Relaxed structures: Fm-3m Cu(100) on I4/mmm Ba2ZrS4(001)

4 cells of Cu(100) on 1 of Ba2ZrS4(001), with [01-1] along [010]; the film is strained by −1.8% and −1.8% in the plane and +2.2% along its normal. The learned potential PET-MAD placed the film on the substrate, for up to three pairs of terminations. DFT then relaxed up to 6 Å on each side of the interface, with the rest of the substrate held and the rest of the film rigid, and the same atoms of each slab alone.

The interface (Ba6Cu28S12Zr3), relaxed in r2SCAN+rVV10:
49
Lattice="4.9585 0 0 0 4.9585 0 0 0 48" pbc="T T F"
S 4.952 4.953 7.138
Ba 2.486 2.478 7.572
S 0.006 2.477 9.712
Zr 0.003 4.956 9.676
S 2.48 4.956 9.711
Ba 2.479 2.479 11.947
S 0 0 12.29
S 2.479 2.479 15.014
Ba 0 0 15.357
S 2.479 0 17.593
S 0 2.479 17.593
Zr 2.479 2.479 17.593
Ba 0 0 19.829
S 2.479 2.479 20.172
S 0 0 22.895
Ba 2.479 2.479 23.238
Zr 0.002 0.004 25.389
S 2.482 0.002 25.493
S 0 2.485 25.493
Ba 2.477 2.48 27.396
S 0.028 0.036 28.291
Cu 1.288 1.303 30.118
Cu 3.797 1.304 30.102
Cu 1.283 3.812 30.097
Cu 3.787 3.807 30.085
Cu 2.543 2.563 31.821
Cu 2.543 0.078 31.908
Cu 0.06 2.562 31.908
Cu 0.06 0.079 31.961
Cu 1.311 1.331 33.724
Cu 3.772 1.33 33.725
Cu 1.311 3.792 33.725
Cu 3.773 3.792 33.726
Cu 0.063 0.082 35.537
Cu 2.542 0.082 35.537
Cu 0.063 2.562 35.537
Cu 2.542 2.562 35.537
Cu 1.303 1.323 37.334
Cu 3.782 1.323 37.334
Cu 1.303 3.802 37.334
Cu 3.782 3.802 37.334
Cu 0.062 0.081 39.148
Cu 2.541 0.081 39.148
Cu 0.062 2.56 39.148
Cu 2.541 2.56 39.148
Cu 1.303 1.321 40.909
Cu 3.782 1.321 40.909
Cu 1.303 3.8 40.909
Cu 3.782 3.8 40.909

The strained slab of Fm-3m Cu(100) alone (Cu28), relaxed in r2SCAN+rVV10:
28
Lattice="4.9585 0 0 0 4.9585 0 0 0 24" pbc="T T F"
Cu 1.314 1.335 6.627
Cu 3.794 1.332 6.627
Cu 1.31 3.816 6.627
Cu 3.79 3.813 6.627
Cu 0.072 0.095 8.393
Cu 2.551 0.095 8.391
Cu 0.072 2.574 8.391
Cu 2.551 2.574 8.389
Cu 1.312 1.336 10.204
Cu 3.79 1.335 10.204
Cu 1.312 3.814 10.205
Cu 3.79 3.814 10.205
Cu 0.072 0.095 12.001
Cu 2.552 0.095 12.001
Cu 0.072 2.574 12.001
Cu 2.552 2.574 12.001
Cu 1.313 1.336 13.798
Cu 3.792 1.336 13.798
Cu 1.313 3.815 13.798
Cu 3.792 3.815 13.798
Cu 0.072 0.094 15.612
Cu 2.551 0.094 15.612
Cu 0.072 2.573 15.612
Cu 2.551 2.573 15.612
Cu 1.313 1.333 17.373
Cu 3.792 1.333 17.373
Cu 1.313 3.813 17.373
Cu 3.792 3.813 17.373
